Relaxed structures from a DFT study of these cases:
- (dimethylamino)trimethylsilane adsorbed on aminated monoclinic HfO2(001), with 3.8 bridging NH2 and 3.8 bridging OH per nm²
- the reaction SiMe3(NMe2) → SiMe3* + NMe2* (SiMe3(NMe2) = (dimethylamino)trimethylsilane) on aminated monoclinic HfO2(001), with 3.8 bridging NH2 and 3.8 bridging OH per nm²
- the reaction N-H* + SiMe3(NMe2) → N-SiMe3* + HNMe2 (SiMe3(NMe2) = (dimethylamino)trimethylsilane) on aminated monoclinic HfO2(001), with 3.8 bridging NH2 and 3.8 bridging OH per nm²
- the reaction O-H* + SiMe3(NMe2) → O-SiMe3* + HNMe2 (SiMe3(NMe2) = (dimethylamino)trimethylsilane) on aminated monoclinic HfO2(001), with 3.8 bridging NH2 and 3.8 bridging OH per nm²

They can include metastable forms and reference structures, such as a clean host or a free molecule. Learned potentials proposed many of the starting structures, and made any amorphous part.

A slab (C5H39Hf32N9O64Si), relaxed in r2SCAN+rVV10 with the first 40 atoms held:
150
Lattice="10.179 0 0 0 10.3684 0 0 0 32.5" pbc="T T F"
H 4.284 1.05 6.001
H 9.374 1.047 6
H 4.287 6.232 6
H 9.374 6.232 6.001
H 3.098 2.048 6.49
H 8.188 2.046 6.488
H 3.101 7.232 6.486
H 8.187 7.23 6.488
N 3.767 1.36 6.815
N 8.857 1.359 6.814
N 3.769 6.544 6.813
N 8.856 6.543 6.814
O 4.429 3.962 7.258
O 9.518 3.962 7.258
O 4.428 9.146 7.258
O 9.518 9.146 7.258
H 0.518 0.019 7.366
H 5.608 0.019 7.366
H 0.519 5.203 7.366
H 5.607 5.203 7.37
O 1.145 0.739 7.639
O 6.234 0.739 7.64
O 1.146 5.924 7.638
O 6.234 5.924 7.642
Hf 2.993 4.974 8.156
Hf 8.082 4.974 8.157
Hf 2.992 10.158 8.157
Hf 8.082 10.158 8.157
Hf 5.071 2.412 8.382
Hf 10.161 2.412 8.382
Hf 5.071 7.597 8.382
Hf 10.16 7.596 8.382
O 1.775 3.385 8.637
O 6.864 3.384 8.637
O 1.775 8.568 8.637
O 6.864 8.569 8.637
O 3.574 1.24 9.471
O 8.664 1.239 9.47
O 3.574 6.424 9.47
O 8.663 6.423 9.471
O 4.038 3.897 9.775
O 9.129 3.897 9.773
O 4.038 9.082 9.775
O 9.128 9.081 9.775
O 0.783 1.689 10.328
O 5.872 1.688 10.327
O 0.783 6.873 10.327
O 5.872 6.874 10.328
Hf 2.464 2.776 10.657
Hf 7.553 2.776 10.655
Hf 2.464 7.96 10.657
Hf 7.553 7.96 10.657
Hf 4.697 0.224 11.11
Hf 9.787 0.222 11.11
Hf 4.697 5.408 11.11
Hf 9.788 5.406 11.11
O 1.321 4.3 11.37
O 6.408 4.298 11.369
O 1.32 9.483 11.37
O 6.408 9.482 11.371
O 3.127 1.333 12.047
O 8.217 1.333 12.046
O 3.127 6.517 12.048
O 8.218 6.517 12.046
O 3.625 3.84 12.334
O 8.714 3.839 12.327
O 3.625 9.023 12.332
O 8.713 9.024 12.332
O 0.34 0.869 13.014
O 5.43 0.872 13.014
O 0.34 6.053 13.016
O 5.43 6.056 13.013
Hf 7.146 4.95 13.266
Hf 2.058 4.95 13.271
Hf 2.057 10.134 13.269
Hf 7.145 10.133 13.269
Hf 4.289 2.403 13.725
Hf 9.375 2.402 13.717
Hf 4.287 7.586 13.722
Hf 9.377 7.586 13.722
O 0.895 3.464 14.03
O 5.98 3.47 14.037
O 0.892 8.653 14.035
O 5.98 8.655 14.038
O 2.709 1.278 14.613
O 7.799 1.277 14.612
O 2.711 6.463 14.615
O 7.796 6.463 14.609
O 3.189 3.944 14.908
O 8.278 3.94 14.889
O 3.188 9.125 14.903
O 8.277 9.124 14.903
O 4.963 1.814 15.757
O 10.05 1.818 15.754
O 4.964 7 15.756
O 10.049 7.004 15.753
Hf 1.677 2.757 15.981
Hf 6.773 2.759 15.986
Hf 1.676 7.943 15.986
Hf 6.77 7.943 15.985
Hf 3.751 0.211 16.23
Hf 8.84 0.214 16.227
Hf 3.75 5.402 16.239
Hf 8.839 5.392 16.221
O 5.61 4.441 16.695
O 0.525 4.453 16.684
O 0.523 9.638 16.695
O 5.614 9.633 16.7
H 6.234 5.144 17.008
H 1.146 5.175 16.974
H 1.146 10.356 16.987
H 6.236 10.353 16.989
O 2.314 1.224 17.14
O 7.403 1.221 17.143
O 2.299 6.405 17.139
O 7.412 6.414 17.138
N 8.076 3.821 17.536
N 2.973 3.817 17.557
N 2.982 9.003 17.559
N 8.074 9.007 17.56
H 8.759 3.132 17.828
H 3.63 3.108 17.86
H 3.642 8.304 17.881
H 8.744 8.318 17.88
H 2.436 4.091 18.372
H 7.559 4.098 18.375
H 2.457 9.302 18.373
H 7.554 9.308 18.376
H 5.467 6.594 18.585
H 5.919 2.41 19.339
H 4.083 5.868 19.444
H 4.711 3.668 19.644
C 4.986 6.471 19.56
H 8.247 6.706 19.704
H 4.67 7.46 19.905
C 5.592 3.177 20.055
H 8.146 2.669 20.226
N 6.656 4.144 20.269
C 7.788 6.803 20.691
Si 6.238 5.766 20.757
H 7.535 7.857 20.839
C 7.826 3.509 20.854
H 8.656 4.214 20.916
H 5.299 2.66 20.983
H 8.522 6.535 21.453
H 7.634 3.109 21.862
H 4.6 5.198 22.543
C 5.515 5.793 22.487
H 5.266 6.81 22.8
H 6.218 5.386 23.218

A slab (C5H39Hf32N9O64Si), relaxed in r2SCAN+rVV10 with the first 40 atoms held:
150
Lattice="10.179 0 0 0 10.3684 0 0 0 32.5" pbc="T T F"
H 4.284 1.05 6.001
H 9.374 1.047 6
H 4.287 6.232 6
H 9.374 6.232 6.001
H 3.098 2.048 6.49
H 8.188 2.046 6.488
H 3.101 7.232 6.486
H 8.187 7.23 6.488
N 3.767 1.36 6.815
N 8.857 1.359 6.814
N 3.769 6.544 6.813
N 8.856 6.543 6.814
O 4.429 3.962 7.258
O 9.518 3.962 7.258
O 4.428 9.146 7.258
O 9.518 9.146 7.258
H 0.518 0.019 7.366
H 5.608 0.019 7.366
H 0.519 5.203 7.366
H 5.607 5.203 7.37
O 1.145 0.739 7.639
O 6.234 0.739 7.64
O 1.146 5.924 7.638
O 6.234 5.924 7.642
Hf 2.993 4.974 8.156
Hf 8.082 4.974 8.157
Hf 2.992 10.158 8.157
Hf 8.082 10.158 8.157
Hf 5.071 2.412 8.382
Hf 10.161 2.412 8.382
Hf 5.071 7.597 8.382
Hf 10.16 7.596 8.382
O 1.775 3.385 8.637
O 6.864 3.384 8.637
O 1.775 8.568 8.637
O 6.864 8.569 8.637
O 3.574 1.24 9.471
O 8.664 1.239 9.47
O 3.574 6.424 9.47
O 8.663 6.423 9.471
O 4.038 3.898 9.774
O 9.129 3.897 9.772
O 4.038 9.082 9.776
O 9.128 9.081 9.775
O 0.783 1.689 10.328
O 5.872 1.688 10.327
O 0.782 6.874 10.327
O 5.871 6.874 10.328
Hf 2.465 2.776 10.657
Hf 7.554 2.776 10.655
Hf 2.463 7.959 10.657
Hf 7.553 7.959 10.657
Hf 4.697 0.223 11.11
Hf 9.789 0.222 11.11
Hf 4.697 5.408 11.11
Hf 9.787 5.406 11.109
O 1.32 4.3 11.368
O 6.408 4.3 11.367
O 1.32 9.481 11.372
O 6.408 9.481 11.371
O 3.127 1.332 12.047
O 8.218 1.332 12.044
O 3.126 6.517 12.047
O 8.217 6.516 12.048
O 3.624 3.839 12.33
O 8.714 3.838 12.323
O 3.624 9.023 12.335
O 8.713 9.021 12.334
O 0.34 0.867 13.015
O 5.43 0.87 13.013
O 0.339 6.053 13.016
O 5.428 6.056 13.015
Hf 2.058 4.95 13.268
Hf 7.146 4.95 13.265
Hf 2.056 10.132 13.272
Hf 7.145 10.131 13.268
Hf 4.286 2.4 13.721
Hf 9.376 2.403 13.714
Hf 4.287 7.588 13.725
Hf 9.377 7.584 13.725
O 0.894 3.463 14.028
O 5.98 3.467 14.029
O 0.892 8.651 14.039
O 5.979 8.654 14.041
O 2.708 1.277 14.613
O 7.801 1.277 14.607
O 2.71 6.462 14.614
O 7.794 6.464 14.615
O 3.188 3.94 14.899
O 8.279 3.944 14.883
O 3.188 9.125 14.91
O 8.275 9.123 14.905
O 4.963 1.814 15.753
O 10.046 1.82 15.753
O 4.963 7 15.76
O 10.051 7.003 15.759
Hf 1.674 2.757 15.979
Hf 6.777 2.754 15.972
Hf 1.678 7.942 15.992
Hf 6.767 7.942 15.994
Hf 3.751 0.216 16.237
Hf 8.843 0.209 16.225
Hf 3.752 5.396 16.227
Hf 8.831 5.396 16.226
O 5.613 4.438 16.687
O 0.521 4.456 16.682
O 0.526 9.638 16.694
O 5.612 9.632 16.704
H 6.232 5.143 17.012
H 1.142 5.174 16.974
H 1.147 10.359 16.986
H 6.236 10.353 16.989
O 2.305 1.226 17.138
O 7.4 1.214 17.133
O 2.32 6.41 17.143
O 7.405 6.413 17.15
N 2.967 3.821 17.549
N 8.082 3.806 17.522
N 2.98 9.009 17.569
N 8.076 9.01 17.567
H 8.784 3.126 17.79
H 3.62 3.117 17.869
H 3.641 8.314 17.894
H 8.739 8.316 17.892
H 7.545 4.019 18.367
H 2.433 4.118 18.358
H 2.456 9.317 18.38
H 7.556 9.323 18.379
H 5.329 1.941 18.688
H 5.692 6.001 19.261
H 4.606 4.635 19.548
H 8.21 1.67 19.574
C 5.05 1.881 19.745
H 4.044 2.283 19.873
H 7.96 5.914 19.931
H 5.01 0.819 20.007
C 5.434 5.205 19.971
N 6.591 4.35 20.186
C 7.944 1.775 20.628
C 7.729 5.125 20.657
Si 6.348 2.73 20.79
H 8.612 4.493 20.755
H 5.086 5.689 20.898
H 7.799 0.768 21.031
H 8.783 2.218 21.167
H 7.541 5.608 21.63
C 5.79 2.743 22.58
H 4.861 3.305 22.701
H 5.614 1.731 22.952
H 6.541 3.204 23.227

A slab (C5H39Hf32N9O64Si), relaxed in r2SCAN+rVV10 with the first 40 atoms held:
150
Lattice="10.179 0 0 0 10.3684 0 0 0 32.5" pbc="T T F"
H 4.284 1.05 6.001
H 9.374 1.047 6
H 4.287 6.232 6
H 9.374 6.232 6.001
H 3.098 2.048 6.49
H 8.188 2.046 6.488
H 3.101 7.232 6.486
H 8.187 7.23 6.488
N 3.767 1.36 6.815
N 8.857 1.359 6.814
N 3.769 6.544 6.813
N 8.856 6.543 6.814
O 4.429 3.962 7.258
O 9.518 3.962 7.258
O 4.428 9.146 7.258
O 9.518 9.146 7.258
H 0.518 0.019 7.366
H 5.608 0.019 7.366
H 0.519 5.203 7.366
H 5.607 5.203 7.37
O 1.145 0.739 7.639
O 6.234 0.739 7.64
O 1.146 5.924 7.638
O 6.234 5.924 7.642
Hf 2.993 4.974 8.156
Hf 8.082 4.974 8.157
Hf 2.992 10.158 8.157
Hf 8.082 10.158 8.157
Hf 5.071 2.412 8.382
Hf 10.161 2.412 8.382
Hf 5.071 7.597 8.382
Hf 10.16 7.596 8.382
O 1.775 3.385 8.637
O 6.864 3.384 8.637
O 1.775 8.568 8.637
O 6.864 8.569 8.637
O 3.574 1.24 9.471
O 8.664 1.239 9.47
O 3.574 6.424 9.47
O 8.663 6.423 9.471
O 4.038 3.898 9.774
O 9.128 3.897 9.774
O 4.038 9.082 9.774
O 9.128 9.081 9.774
O 0.783 1.69 10.327
O 5.872 1.69 10.328
O 0.782 6.873 10.327
O 5.871 6.875 10.328
Hf 2.465 2.776 10.657
Hf 7.554 2.775 10.657
Hf 2.464 7.96 10.657
Hf 7.553 7.96 10.657
Hf 4.698 0.222 11.11
Hf 9.788 0.223 11.111
Hf 4.697 5.407 11.11
Hf 9.787 5.406 11.11
O 1.319 4.298 11.37
O 6.41 4.299 11.368
O 1.32 9.484 11.369
O 6.409 9.483 11.37
O 3.128 1.333 12.048
O 8.217 1.332 12.048
O 3.127 6.517 12.045
O 8.218 6.517 12.045
O 3.625 3.838 12.33
O 8.715 3.838 12.33
O 3.625 9.023 12.331
O 8.714 9.024 12.331
O 0.34 0.869 13.016
O 5.429 0.867 13.015
O 0.339 6.052 13.014
O 5.428 6.052 13.015
Hf 2.057 4.948 13.268
Hf 7.145 4.947 13.267
Hf 2.058 10.134 13.27
Hf 7.146 10.134 13.27
Hf 4.288 2.401 13.722
Hf 9.378 2.403 13.724
Hf 4.288 7.587 13.721
Hf 9.376 7.586 13.719
O 0.892 3.468 14.037
O 5.984 3.462 14.03
O 0.894 8.65 14.03
O 5.984 8.65 14.033
O 2.71 1.278 14.617
O 7.798 1.277 14.616
O 2.71 6.462 14.609
O 7.798 6.462 14.607
O 3.189 3.94 14.898
O 8.276 3.939 14.898
O 3.19 9.128 14.901
O 8.278 9.125 14.903
O 10.05 7.003 15.75
O 4.962 1.815 15.754
O 10.051 1.819 15.759
O 4.96 7.005 15.755
Hf 1.683 2.759 15.992
Hf 6.768 2.757 15.988
Hf 1.679 7.938 15.979
Hf 6.768 7.942 15.985
Hf 3.749 0.216 16.234
Hf 8.841 0.214 16.23
Hf 3.752 5.394 16.225
Hf 8.844 5.398 16.219
O 0.527 4.453 16.69
O 5.623 4.46 16.669
O 0.522 9.633 16.687
O 5.612 9.632 16.691
H 1.149 5.175 16.98
H 6.246 5.182 16.955
H 1.144 10.353 16.979
H 6.229 10.35 16.991
O 2.305 1.218 17.144
O 7.405 1.226 17.148
O 2.31 6.403 17.134
O 7.406 6.407 17.134
N 8.077 3.829 17.549
N 2.989 3.822 17.557
N 2.97 8.992 17.551
N 8.072 9.005 17.561
H 8.752 3.146 17.873
H 3.658 3.156 17.936
H 3.636 8.301 17.876
H 8.736 8.31 17.88
H 7.57 4.146 18.366
H 2.457 4.16 18.351
H 2.43 9.275 18.36
H 7.548 9.301 18.377
H 4.132 0.235 19.136
H 5.529 4.858 19.141
H 5.836 0.585 19.449
H 7.479 2.136 19.544
H 2.441 1.832 19.67
C 4.83 0.667 19.861
N 4.486 2.056 20.105
C 5.403 4.841 20.225
H 4.405 5.228 20.444
C 3.085 2.195 20.479
C 7.34 2.441 20.584
H 2.84 3.245 20.659
H 6.125 5.534 20.665
H 4.77 0.037 20.767
H 8.098 3.191 20.826
Si 5.624 3.11 20.901
H 7.532 1.569 21.215
H 2.838 1.634 21.394
C 5.328 3.164 22.753
H 4.339 3.558 22.996
H 5.408 2.169 23.198
H 6.064 3.805 23.247

A slab (C5H39Hf32N9O64Si), relaxed in r2SCAN+rVV10 with the first 40 atoms held:
150
Lattice="10.179 0 0 0 10.3684 0 0 0 32.5" pbc="T T F"
H 4.284 1.05 6.001
H 9.374 1.047 6
H 4.287 6.232 6
H 9.374 6.232 6.001
H 3.098 2.048 6.49
H 8.188 2.046 6.488
H 3.101 7.232 6.486
H 8.187 7.23 6.488
N 3.767 1.36 6.815
N 8.857 1.359 6.814
N 3.769 6.544 6.813
N 8.856 6.543 6.814
O 4.429 3.962 7.258
O 9.518 3.962 7.258
O 4.428 9.146 7.258
O 9.518 9.146 7.258
H 0.518 0.019 7.366
H 5.608 0.019 7.366
H 0.519 5.203 7.366
H 5.607 5.203 7.37
O 1.145 0.739 7.639
O 6.234 0.739 7.64
O 1.146 5.924 7.638
O 6.234 5.924 7.642
Hf 2.993 4.974 8.156
Hf 8.082 4.974 8.157
Hf 2.992 10.158 8.157
Hf 8.082 10.158 8.157
Hf 5.071 2.412 8.382
Hf 10.161 2.412 8.382
Hf 5.071 7.597 8.382
Hf 10.16 7.596 8.382
O 1.775 3.385 8.637
O 6.864 3.384 8.637
O 1.775 8.568 8.637
O 6.864 8.569 8.637
O 3.574 1.24 9.471
O 8.664 1.239 9.47
O 3.574 6.424 9.47
O 8.663 6.423 9.471
O 4.038 3.898 9.775
O 9.128 3.897 9.775
O 4.037 9.082 9.775
O 9.128 9.081 9.773
O 0.783 1.689 10.326
O 5.872 1.689 10.327
O 0.782 6.873 10.326
O 5.872 6.874 10.328
Hf 2.464 2.776 10.657
Hf 7.553 2.776 10.657
Hf 2.463 7.96 10.657
Hf 7.553 7.96 10.656
Hf 4.697 0.223 11.11
Hf 9.787 0.223 11.109
Hf 4.698 5.407 11.111
Hf 9.787 5.407 11.11
O 1.319 4.297 11.371
O 6.41 4.299 11.371
O 1.319 9.482 11.37
O 6.408 9.483 11.369
O 3.127 1.333 12.047
O 8.217 1.333 12.045
O 3.128 6.517 12.046
O 8.217 6.517 12.047
O 3.625 3.84 12.332
O 8.714 3.84 12.333
O 3.623 9.024 12.333
O 8.714 9.023 12.327
O 0.34 0.872 13.014
O 5.43 0.871 13.013
O 0.342 6.056 13.012
O 5.43 6.055 13.016
Hf 2.056 4.949 13.27
Hf 7.147 4.95 13.272
Hf 2.056 10.134 13.27
Hf 7.146 10.134 13.265
Hf 4.287 2.402 13.723
Hf 9.378 2.404 13.723
Hf 4.286 7.586 13.722
Hf 9.377 7.586 13.72
O 0.892 3.47 14.038
O 5.983 3.467 14.034
O 0.891 8.654 14.037
O 5.979 8.655 14.035
O 2.708 1.278 14.613
O 7.799 1.28 14.609
O 2.708 6.461 14.611
O 7.8 6.464 14.615
O 3.188 3.939 14.903
O 8.28 3.946 14.906
O 3.186 9.123 14.905
O 8.277 9.125 14.891
O 10.053 6.999 15.75
O 4.961 1.815 15.754
O 10.052 1.817 15.755
O 4.959 7.002 15.753
Hf 1.678 2.758 15.989
Hf 6.77 2.753 15.983
Hf 1.68 7.941 15.987
Hf 6.766 7.946 15.982
Hf 3.748 0.213 16.23
Hf 8.842 0.208 16.222
Hf 3.755 5.395 16.227
Hf 8.838 5.403 16.24
O 0.523 4.449 16.699
O 5.616 4.448 16.693
O 0.525 9.635 16.695
O 5.606 9.635 16.693
H 1.145 5.166 16.991
H 6.239 5.171 16.977
H 1.146 10.355 16.987
H 6.23 10.352 16.986
O 2.312 1.224 17.142
O 7.403 1.218 17.134
O 2.319 6.407 17.138
O 7.386 6.407 17.138
N 8.061 9.01 17.54
N 2.984 3.823 17.562
N 8.075 3.807 17.554
N 2.98 9.005 17.564
H 3.647 3.13 17.888
H 8.75 3.114 17.854
H 3.644 8.311 17.886
H 8.686 8.303 17.91
H 7.539 9.344 18.341
H 2.462 4.131 18.375
H 7.538 4.061 18.375
H 2.461 9.309 18.379
H 0.059 6.838 18.54
H 9.222 5.604 19.318
H 6.693 5.689 19.421
C 9.848 6.476 19.507
H 0.096 9.121 19.481
H 6.01 8.541 19.624
H 0.555 6.147 20.074
N 9.107 7.513 20.182
C 9.909 8.695 20.425
C 6.859 5.663 20.501
C 6.409 8.655 20.636
H 7.472 4.793 20.749
H 6.851 9.651 20.711
H 9.32 9.467 20.925
H 5.89 5.532 20.99
Si 7.618 7.279 21.038
H 0.605 8.479 21.057
H 5.561 8.627 21.327
C 7.907 7.285 22.89
H 8.574 6.472 23.186
H 8.363 8.222 23.222
H 6.97 7.166 23.441

A slab (C5H39Hf32N9O64Si), relaxed in r2SCAN+rVV10 with the first 40 atoms held:
150
Lattice="10.179 0 0 0 10.3684 0 0 0 32.5" pbc="T T F"
H 4.284 1.05 6.001
H 9.374 1.047 6
H 4.287 6.232 6
H 9.374 6.232 6.001
H 3.098 2.048 6.49
H 8.188 2.046 6.488
H 3.101 7.232 6.486
H 8.187 7.23 6.488
N 3.767 1.36 6.815
N 8.857 1.359 6.814
N 3.769 6.544 6.813
N 8.856 6.543 6.814
O 4.429 3.962 7.258
O 9.518 3.962 7.258
O 4.428 9.146 7.258
O 9.518 9.146 7.258
H 0.518 0.019 7.366
H 5.608 0.019 7.366
H 0.519 5.203 7.366
H 5.607 5.203 7.37
O 1.145 0.739 7.639
O 6.234 0.739 7.64
O 1.146 5.924 7.638
O 6.234 5.924 7.642
Hf 2.993 4.974 8.156
Hf 8.082 4.974 8.157
Hf 2.992 10.158 8.157
Hf 8.082 10.158 8.157
Hf 5.071 2.412 8.382
Hf 10.161 2.412 8.382
Hf 5.071 7.597 8.382
Hf 10.16 7.596 8.382
O 1.775 3.385 8.637
O 6.864 3.384 8.637
O 1.775 8.568 8.637
O 6.864 8.569 8.637
O 3.574 1.24 9.471
O 8.664 1.239 9.47
O 3.574 6.424 9.47
O 8.663 6.423 9.471
O 4.038 3.898 9.775
O 9.128 3.897 9.775
O 4.038 9.082 9.773
O 9.127 9.081 9.775
O 0.783 1.689 10.327
O 5.872 1.689 10.327
O 0.783 6.872 10.326
O 5.871 6.874 10.329
Hf 2.464 2.776 10.657
Hf 7.553 2.776 10.657
Hf 2.464 7.96 10.655
Hf 7.553 7.96 10.658
Hf 4.699 0.223 11.11
Hf 9.786 0.223 11.11
Hf 4.698 5.407 11.11
Hf 9.787 5.408 11.11
O 1.318 4.298 11.371
O 6.409 4.299 11.369
O 1.318 9.482 11.369
O 6.411 9.484 11.37
O 3.129 1.333 12.046
O 8.216 1.333 12.048
O 3.127 6.517 12.047
O 8.217 6.517 12.047
O 3.623 3.839 12.332
O 8.714 3.839 12.332
O 3.624 9.023 12.327
O 8.714 9.024 12.334
O 0.341 0.873 13.012
O 5.43 0.869 13.015
O 0.341 6.057 13.014
O 5.429 6.053 13.014
Hf 2.056 4.949 13.269
Hf 7.146 4.95 13.269
Hf 2.056 10.134 13.266
Hf 7.148 10.134 13.271
Hf 4.287 2.401 13.721
Hf 9.377 2.402 13.723
Hf 4.286 7.587 13.718
Hf 9.377 7.588 13.725
O 0.89 3.471 14.038
O 5.981 3.468 14.035
O 5.984 8.649 14.031
O 0.89 8.654 14.037
O 2.706 1.279 14.608
O 7.801 1.279 14.615
O 2.709 6.462 14.612
O 7.798 6.463 14.613
O 3.187 3.94 14.902
O 8.276 3.941 14.902
O 3.188 9.124 14.889
O 8.279 9.128 14.907
O 4.959 1.82 15.752
O 10.053 1.816 15.755
O 4.96 7.002 15.753
O 10.052 6.998 15.757
Hf 1.681 2.759 15.985
Hf 6.764 2.759 15.986
Hf 1.682 7.943 15.986
Hf 6.766 7.941 15.981
Hf 3.749 0.208 16.221
Hf 8.838 0.218 16.239
Hf 3.75 5.398 16.227
Hf 8.84 5.396 16.229
O 0.524 4.45 16.699
O 5.612 4.454 16.694
O 0.519 9.627 16.694
O 5.614 9.637 16.685
H 1.146 5.169 16.99
H 6.235 5.172 16.987
H 1.144 10.33 17.008
H 6.235 10.359 16.975
O 2.323 1.23 17.137
O 7.388 1.221 17.139
O 2.313 6.406 17.144
O 7.403 6.408 17.14
N 2.984 9.007 17.538
N 2.984 3.823 17.561
N 8.071 3.818 17.559
N 8.063 9.001 17.557
H 3.665 8.317 17.834
H 3.654 3.133 17.88
H 8.732 3.12 17.879
H 8.721 8.293 17.858
H 2.464 4.124 18.376
H 7.547 4.117 18.373
H 2.467 9.29 18.374
H 7.526 9.274 18.372
H 0.376 1.425 18.577
H 0.823 7.618 19.33
H 9.164 0.708 19.434
C 10.07 1.307 19.55
H 9.791 8.871 19.647
H 3.161 1.532 19.722
H 9.759 2.299 19.889
C 0.496 8.38 20.053
H 3.049 7.875 20.234
N 1.558 9.348 20.27
C 2.686 1.639 20.7
Si 1.135 0.602 20.755
H 2.43 2.694 20.833
C 2.727 8.716 20.86
H 3.556 9.421 20.922
H 0.208 7.856 20.978
H 3.408 1.38 21.476
H 2.532 8.317 21.868
H 9.66 0.038 22.528
C 0.399 0.629 22.479
H 0.15 1.647 22.791
H 1.095 0.22 23.216

A slab (C5H39Hf32N9O64Si), relaxed in r2SCAN+rVV10 with the first 40 atoms held:
150
Lattice="10.179 0 0 0 10.3684 0 0 0 32.5" pbc="T T F"
H 4.284 1.05 6.001
H 9.374 1.047 6
H 4.287 6.232 6
H 9.374 6.232 6.001
H 3.098 2.048 6.49
H 8.188 2.046 6.488
H 3.101 7.232 6.486
H 8.187 7.23 6.488
N 3.767 1.36 6.815
N 8.857 1.359 6.814
N 3.769 6.544 6.813
N 8.856 6.543 6.814
O 4.429 3.962 7.258
O 9.518 3.962 7.258
O 4.428 9.146 7.258
O 9.518 9.146 7.258
H 0.518 0.019 7.366
H 5.608 0.019 7.366
H 0.519 5.203 7.366
H 5.607 5.203 7.37
O 1.145 0.739 7.639
O 6.234 0.739 7.64
O 1.146 5.924 7.638
O 6.234 5.924 7.642
Hf 2.993 4.974 8.156
Hf 8.082 4.974 8.157
Hf 2.992 10.158 8.157
Hf 8.082 10.158 8.157
Hf 5.071 2.412 8.382
Hf 10.161 2.412 8.382
Hf 5.071 7.597 8.382
Hf 10.16 7.596 8.382
O 1.775 3.385 8.637
O 6.864 3.384 8.637
O 1.775 8.568 8.637
O 6.864 8.569 8.637
O 3.574 1.24 9.471
O 8.664 1.239 9.47
O 3.574 6.424 9.47
O 8.663 6.423 9.471
O 4.038 3.898 9.775
O 9.128 3.897 9.774
O 4.038 9.082 9.774
O 9.128 9.081 9.774
O 0.783 1.689 10.328
O 5.872 1.689 10.328
O 0.782 6.873 10.328
O 5.871 6.875 10.329
Hf 2.464 2.776 10.657
Hf 7.553 2.776 10.657
Hf 2.464 7.959 10.656
Hf 7.553 7.96 10.657
Hf 4.698 0.223 11.11
Hf 9.787 0.223 11.11
Hf 4.697 5.407 11.11
Hf 9.788 5.406 11.11
O 1.32 4.299 11.37
O 6.409 4.299 11.369
O 1.319 9.482 11.37
O 6.409 9.483 11.37
O 3.128 1.333 12.046
O 8.217 1.333 12.047
O 3.127 6.517 12.048
O 8.218 6.517 12.046
O 3.625 3.84 12.332
O 8.714 3.838 12.331
O 3.625 9.022 12.33
O 8.714 9.023 12.331
O 0.339 0.868 13.014
O 5.429 0.87 13.016
O 0.34 6.052 13.016
O 5.429 6.054 13.015
Hf 2.056 4.948 13.271
Hf 7.147 4.95 13.268
Hf 2.056 10.133 13.267
Hf 7.145 10.133 13.269
Hf 4.289 2.404 13.721
Hf 9.376 2.4 13.722
Hf 4.286 7.585 13.723
Hf 9.378 7.587 13.719
O 0.895 3.461 14.03
O 5.983 3.469 14.035
O 5.982 8.649 14.033
O 0.893 8.652 14.036
O 2.709 1.279 14.61
O 7.798 1.277 14.614
O 2.707 6.461 14.616
O 7.8 6.463 14.609
O 3.188 3.941 14.904
O 8.278 3.941 14.9
O 3.186 9.125 14.898
O 8.278 9.124 14.899
O 4.962 1.822 15.754
O 10.051 1.814 15.757
O 4.959 7.002 15.759
O 10.051 7.005 15.754
Hf 1.679 2.753 15.985
Hf 6.771 2.758 15.987
Hf 1.678 7.944 15.988
Hf 6.77 7.942 15.986
Hf 3.755 0.215 16.22
Hf 8.841 0.205 16.231
Hf 3.749 5.396 16.233
Hf 8.841 5.401 16.223
O 5.611 4.449 16.698
O 0.529 4.457 16.668
O 0.528 9.639 16.695
O 5.618 9.645 16.676
H 1.152 5.177 16.962
H 6.234 5.168 16.987
H 1.152 10.359 16.983
H 6.237 10.366 16.969
O 2.316 1.219 17.139
O 7.405 1.225 17.14
O 2.309 6.408 17.144
O 7.397 6.403 17.133
N 3.003 9.004 17.548
N 2.972 3.822 17.563
N 8.079 3.821 17.553
N 8.052 9.007 17.563
H 3.634 3.13 17.894
H 8.748 3.128 17.867
H 3.674 8.311 17.857
H 8.681 8.324 17.977
H 7.489 9.353 18.332
H 2.439 4.125 18.371
H 7.565 4.119 18.375
H 2.502 9.312 18.372
H 0.075 5.103 19.074
H 0.624 9.117 19.34
H 7.111 6.085 19.492
H 1.16 7.441 19.48
C 0.644 8.246 20.006
C 0.078 5.056 20.165
H 8.729 9.834 20.185
N 9.458 7.868 20.326
H 9.968 4.038 20.445
H 1.106 5.21 20.505
C 7.307 5.903 20.553
H 7.074 4.859 20.783
H 1.239 8.521 20.894
C 8.719 8.988 20.883
Si 9.092 6.285 20.954
H 6.617 6.517 21.137
H 7.678 8.711 21.059
H 9.141 9.345 21.837
C 9.325 6.207 22.815
H 0.176 6.431 23.1
H 9.085 5.213 23.202
H 8.676 6.92 23.329
